Relaxed surfaces of InIPb2Te2 (Cmcm)

Miller indices refer to the conventional cell with roughly a = 4.6 Å, b = 12.7 Å, c = 14.2 Å. A slab's termination, or an adsorbate's site, needn't be the most stable one. Unless it was free, the lattice is the bulk crystal's, which may come from another functional.

A (010) slab (4 I, 4 In, 8 Pb and 8 Te atoms), relaxed in r2SCAN+rVV10:
24
Lattice="4.5626 0 0 0 14.347 0 0 0 24.7002" pbc="T T F"
In 0 10.76 7.271
Pb 0 0.978 7.72
I 2.281 3.587 7.734
Pb 0 6.195 7.72
Te 2.281 8.332 7.662
Te 2.281 13.189 7.662
I 0 10.76 10.477
Te 0 1.174 10.713
Te 0 6 10.713
Pb 2.281 8.161 10.669
Pb 2.281 13.359 10.669
In 2.281 3.587 11.02
In 2.281 10.76 13.681
Pb 2.281 0.988 14.031
Pb 2.281 6.186 14.031
Te 0 8.347 13.987
Te 0 13.173 13.987
I 0 3.587 14.224
Te 2.281 1.158 17.038
Te 2.281 6.015 17.038
Pb 0 8.152 16.98
I 2.281 10.76 16.966
Pb 0 13.369 16.98
In 0 3.587 17.429

A (041) slab (8 I, 8 In, 16 Pb and 16 Te atoms), relaxed in r2SCAN+rVV10 with the first 26 atoms held:
48
Lattice="4.5626 0 0 2.2813 29.3889 0 0 0 29.0011" pbc="T T F"
I 4.563 14.215 11.25
In 2.281 28.896 11.189
Pb 2.281 11.734 12.055
Te 4.563 26.635 12.175
Te 4.563 9.621 12.487
Pb 2.281 24.521 12.607
I 4.563 22.041 13.413
Te 4.563 4.894 13.534
In 2.281 7.36 13.473
Pb 2.281 19.452 13.729
Pb 2.281 2.795 14.034
Te 4.563 17.354 14.23
In 2.281 14.888 14.291
I 4.563 0.207 14.351
Pb 4.563 27.115 15.156
Te 4.563 12.627 15.276
Te 2.281 25.002 15.588
Pb 2.281 10.513 15.708
I 4.563 8.033 16.514
Te 2.281 20.275 16.635
In 4.563 22.741 16.574
Pb 2.281 5.444 16.831
Pb 4.563 18.176 17.135
Te 4.563 3.346 17.331
In 2.281 0.88 17.392
I 2.281 15.588 17.452
I 2.28 20.679 7.183
Pb 4.562 18.269 7.591
Te 2.281 16.081 8.004
In 4.563 13.617 8.083
Te 2.281 11.298 9.079
Pb 4.563 9.199 9.526
I 2.28 6.662 10.217
In 2.282 21.219 10.211
Te 4.562 18.962 10.535
Pb 4.562 4.075 10.661
Pb 2.281 16.746 10.887
Te 2.281 1.98 11.133
Pb 4.561 13.056 18.234
Te 2.28 27.994 18.28
Te 2.281 10.975 18.684
Pb 4.56 25.957 18.739
Te 2.281 6.208 19.738
In 4.56 8.655 19.66
Pb 4.562 4.088 20.22
I 2.281 1.53 20.581
Pb 2.28 28.246 21.329
Te 4.561 26.21 21.676

A (021) slab (4 I, 4 In, 8 Pb and 8 Te atoms), relaxed in r2SCAN+rVV10 with the first 10 atoms held:
24
Lattice="4.5626 0 0 2.2813 15.6906 0 0 0 27.5853" pbc="T T F"
Pb 2.281 6.142 11.623
Pb 2.281 14.038 11.739
I 4.563 3.667 12.445
I 4.563 11.766 13.019
Pb 2.281 1.394 13.725
Pb 2.281 9.291 13.841
Te 2.281 15.099 14.566
Te 4.563 7.333 14.746
In 2.281 4.928 15.293
In 4.563 13.077 15.98
I 2.281 9.193 7.179
Pb 4.563 6.908 8.06
Te 2.281 4.868 8.947
In 4.563 2.447 9.472
In 2.281 10.353 10.022
Te 4.563 8.206 10.793
Te 2.281 0.32 10.903
Te 2.281 10.66 16.523
Te 4.563 2.887 16.61
Pb 4.563 8.669 17.417
Pb 2.281 0.98 17.466
I 2.281 6.224 18.275
Pb 4.563 3.751 19.546
Te 2.281 1.825 20.289

A (001) slab (4 I, 4 In, 8 Pb and 8 Te atoms), relaxed in r2SCAN+rVV10:
24
Lattice="6.75 0 0 -3.084 8.5882 0 0 0 28.767" pbc="T T F"
I 0.978 2.731 7.253
In 3.925 3.768 7.428
Te 4.398 1.55 9.644
Te 2.886 5.922 9.624
Pb 1.51 0.645 9.796
Pb 0.097 4.827 9.769
Pb 3.726 3.766 11.727
Pb 2.092 8.01 11.834
Te 0.831 2.761 11.92
Te -0.724 7.003 11.961
In 1.161 0.441 14.373
I 4.202 1.518 14.376
In -0.381 4.735 14.394
I 2.66 5.812 14.391
Te 0.818 2.709 16.806
Te -0.711 7.055 16.847
Pb 3.634 3.716 16.933
Pb 2.184 8.06 17.04
Pb 1.639 0.533 18.998
Pb -0.032 4.94 18.971
Te 4.428 1.628 19.143
Te 2.856 5.844 19.123
In 2.383 8.062 21.339
I -0.564 7.025 21.514
